Relaxed structures: I4/m Ti5Te4(100) on Pn-3m Cu2O(110)

2 cells of Ti5Te4(100) on 3 of Cu2O(110), with [001] along [1-11]; the film is strained by +2.3% and −1.8% in the plane and −0.6% along its normal. The learned potential PET-MAD placed the film on the substrate, for up to three pairs of terminations. DFT then relaxed up to 6 Å on each side of the interface, with the rest of the substrate held and the rest of the film rigid, and the same atoms of each slab alone.

The interface (96 Cu, 48 O, 24 Te and 30 Ti atoms), relaxed in r2SCAN+rVV10:
198
Lattice="4.2398 5.996 0 -8.4796 5.996 0 0 0 53.76" pbc="T T F"
Cu -2.422 3.002 7.33
Cu 1.818 3.002 7.33
Cu -2.422 8.998 7.33
O -4.191 3.002 7.983
O 0.049 3.002 7.983
O -6.235 6.001 8.012
O -1.995 6.001 8.012
O 2.245 6.001 8.012
O -4.191 8.998 7.983
Cu -0.877 1.411 8.141
Cu -5.115 4.595 8.145
Cu -0.875 4.595 8.145
Cu -5.117 7.407 8.141
Cu -0.877 7.407 8.141
Cu -5.115 10.591 8.145
Cu -7.337 6.001 9.459
Cu -3.097 6.001 9.459
Cu 1.143 6.001 9.459
Cu -3.316 2.997 9.646
Cu 0.923 2.997 9.646
Cu -3.316 8.993 9.646
Cu -1 1.518 11.002
O -2.087 3.004 11.026
Cu -5.236 4.486 10.997
Cu -0.996 4.486 10.997
O -8.429 6.001 10.959
O -4.189 6.001 10.959
O 0.05 6.001 10.959
Cu -5.24 7.514 11.002
Cu -1 7.514 11.002
O -6.327 9 11.026
O -2.087 9 11.026
Cu -5.236 10.482 10.997
Cu -3.18 2.998 12.481
Cu 1.06 2.998 12.481
Cu -7.42 5.996 12.481
Cu -3.18 5.996 12.481
Cu 1.06 5.996 12.481
Cu -3.18 8.994 12.481
Cu -1.06 1.499 13.98
O -4.24 2.998 13.98
O 0 2.998 13.98
Cu -5.3 4.497 13.98
Cu -1.06 4.497 13.98
Cu 3.18 4.497 13.98
O -6.36 5.996 13.98
O -2.12 5.996 13.98
O 2.12 5.996 13.98
Cu -5.3 7.495 13.98
Cu -1.06 7.495 13.98
O -4.24 8.994 13.98
Cu -3.18 2.998 15.479
Cu 1.06 2.998 15.479
Cu -7.42 5.996 15.479
Cu -3.18 5.996 15.479
Cu 1.06 5.996 15.479
Cu -3.18 8.994 15.479
O 0 0 16.978
Cu -1.06 1.499 16.978
O -2.12 2.998 16.978
O 2.12 2.998 16.978
Cu -5.3 4.497 16.978
Cu -1.06 4.497 16.978
Cu 3.18 4.497 16.978
O -4.24 5.996 16.978
O 0 5.996 16.978
Cu -5.3 7.495 16.978
Cu -1.06 7.495 16.978
O -2.12 8.994 16.978
Cu -3.18 2.998 18.477
Cu 1.06 2.998 18.477
Cu -7.42 5.996 18.477
Cu -3.18 5.996 18.477
Cu 1.06 5.996 18.477
Cu -3.18 8.994 18.477
Cu -1.06 1.499 19.976
O -4.24 2.998 19.976
O 0 2.998 19.976
Cu -5.3 4.497 19.976
Cu -1.06 4.497 19.976
Cu 3.18 4.497 19.976
O -6.36 5.996 19.976
O -2.12 5.996 19.976
O 2.12 5.996 19.976
Cu -5.3 7.495 19.976
Cu -1.06 7.495 19.976
O -4.24 8.994 19.976
Cu -3.18 2.998 21.475
Cu 1.06 2.998 21.475
Cu -7.42 5.996 21.475
Cu -3.18 5.996 21.475
Cu 1.06 5.996 21.475
Cu -3.18 8.994 21.475
O 0 0 22.974
Cu -1.06 1.499 22.974
O -2.12 2.998 22.974
O 2.12 2.998 22.974
Cu -5.3 4.497 22.974
Cu -1.06 4.497 22.974
Cu 3.18 4.497 22.974
O -4.24 5.996 22.974
O 0 5.996 22.974
Cu -5.3 7.495 22.974
Cu -1.06 7.495 22.974
O -2.12 8.994 22.974
Cu -3.18 2.998 24.473
Cu 1.06 2.998 24.473
Cu -7.42 5.996 24.473
Cu -3.18 5.996 24.473
Cu 1.06 5.996 24.473
Cu -3.18 8.994 24.473
O -6.1 6.066 25.732
O -0.119 2.918 25.881
Cu -5.174 4.502 25.928
Cu 3.125 4.564 25.935
Cu -5.14 7.625 25.866
Cu -1.214 1.431 25.96
Cu -1.127 4.44 26.019
O -2.133 5.972 25.976
Cu -1.074 7.473 26.015
O 0.026 8.943 25.992
O -4.139 9.154 26.006
O 1.907 5.962 26.1
Cu -7.167 6.05 27.206
Cu 1.101 3.017 27.251
Cu -3.141 6.091 27.504
Cu -3.053 9.133 27.525
Cu -3.279 2.797 27.562
Cu 0.77 5.919 27.608
Cu -1.034 1.477 28.545
Cu -5.104 10.555 28.544
O -8.274 6.063 28.622
O -6.191 9.11 28.602
Cu -5.356 4.825 28.795
Cu -1.208 7.512 28.813
Cu -5.158 7.644 28.759
Cu -1.506 4.43 28.858
O -1.999 9.181 29.037
O -2.323 2.748 29.117
O -0.352 5.89 29.145
O -4.092 6.198 29.056
Cu -7.033 6.539 30.085
Cu -3.42 5.136 30.513
Cu -0.726 9.197 30.571
Te 0.514 2.93 30.819
Te 2.364 6.008 30.847
Ti -2.228 2.803 31.113
Ti -0.319 5.537 31.112
Ti 0.141 0.812 32.489
Ti 2.219 3.984 32.65
Te -0.337 7.992 32.711
Te -2.49 5.045 32.859
Ti -0.254 3.374 33.544
Ti 1.906 6.471 33.604
Te -6.275 7.67 34.112
Te -4.126 10.669 34.154
Ti -2.826 2.975 34.705
Ti -0.652 6.009 34.754
Ti 1.949 4.116 35.44
Ti -0.155 1.118 35.453
Te -4.951 4.5 35.718
Te -2.823 7.501 35.718
Te -0.68 3.726 36.352
Te 1.466 6.725 36.397
Ti -5.405 7.079 36.671
Ti -3.285 10.077 36.671
Ti -2.817 5.237 37.31
Ti -0.697 8.235 37.31
Te -7.775 6.505 37.984
Te -5.655 9.503 37.984
Ti -5.447 4.858 38.579
Ti -3.327 7.856 38.579
Te -3.122 3.206 39.173
Te -1.002 6.204 39.173
Ti -5.964 7.48 39.847
Ti -3.844 10.478 39.847
Ti -3.369 5.634 40.484
Ti -1.249 8.632 40.484
Te 0.341 3.009 40.752
Te 2.461 6.006 40.752
Te -5.939 5.206 41.416
Te -3.819 8.204 41.416
Ti -2.273 2.609 41.728
Ti -0.153 5.607 41.728
Ti 0.403 0.718 42.339
Ti 2.523 3.716 42.339
Te -2.55 5.049 43.066
Te -0.43 8.047 43.066
Ti -0.141 3.354 43.579
Ti 1.979 6.352 43.579
Te -6.279 7.69 44.27
Te -4.16 10.688 44.27
Ti -2.593 2.833 44.73
Ti -0.473 5.83 44.73
Ti -0.325 1.23 45.33
Ti 1.795 4.228 45.33
Te -0.658 3.713 46.524
Te 1.462 6.711 46.524

The strained slab of I4/m Ti5Te4(100) alone (24 Te and 30 Ti atoms), relaxed in r2SCAN+rVV10:
54
Lattice="4.2398 5.996 0 -8.4796 5.996 0 0 0 30.24" pbc="T T F"
Te 2.371 6.061 7.202
Te 0.461 2.914 7.256
Ti -2.019 2.579 8.365
Ti -0.048 5.364 8.365
Ti 0.086 0.779 9.021
Ti 2.349 3.982 9.021
Te -0.35 7.985 9.363
Te -2.527 5.027 9.472
Ti -0.154 3.35 10.114
Ti 1.942 6.367 10.123
Te -6.246 7.658 10.586
Te -4.126 10.655 10.693
Ti -2.889 2.969 11.354
Ti -0.707 6.056 11.354
Ti -0.139 1.138 11.951
Ti 1.936 4.074 11.951
Te -4.975 4.503 12.289
Te -2.85 7.51 12.288
Te -0.694 3.731 12.893
Te 1.471 6.698 12.931
Ti -5.417 7.077 13.219
Ti -3.298 10.075 13.219
Ti -2.829 5.235 13.858
Ti -0.709 8.233 13.858
Te -7.787 6.503 14.532
Te -5.667 9.501 14.532
Ti -5.459 4.856 15.127
Ti -3.339 7.854 15.127
Te -3.134 3.204 15.721
Te -1.014 6.202 15.721
Ti -5.977 7.477 16.395
Ti -3.857 10.475 16.395
Ti -3.382 5.631 17.032
Ti -1.262 8.63 17.032
Te 0.329 3.006 17.3
Te 2.448 6.004 17.3
Te -5.952 5.204 17.964
Te -3.832 8.202 17.964
Ti -2.285 2.607 18.276
Ti -0.166 5.605 18.276
Ti 0.391 0.716 18.887
Ti 2.511 3.714 18.887
Te -2.562 5.046 19.614
Te -0.443 8.044 19.614
Ti -0.153 3.352 20.127
Ti 1.967 6.35 20.127
Te -6.292 7.688 20.818
Te -4.172 10.686 20.818
Ti -2.605 2.83 21.278
Ti -0.486 5.828 21.278
Ti -0.337 1.227 21.878
Ti 1.782 4.225 21.878
Te -0.67 3.711 23.072
Te 1.45 6.709 23.072
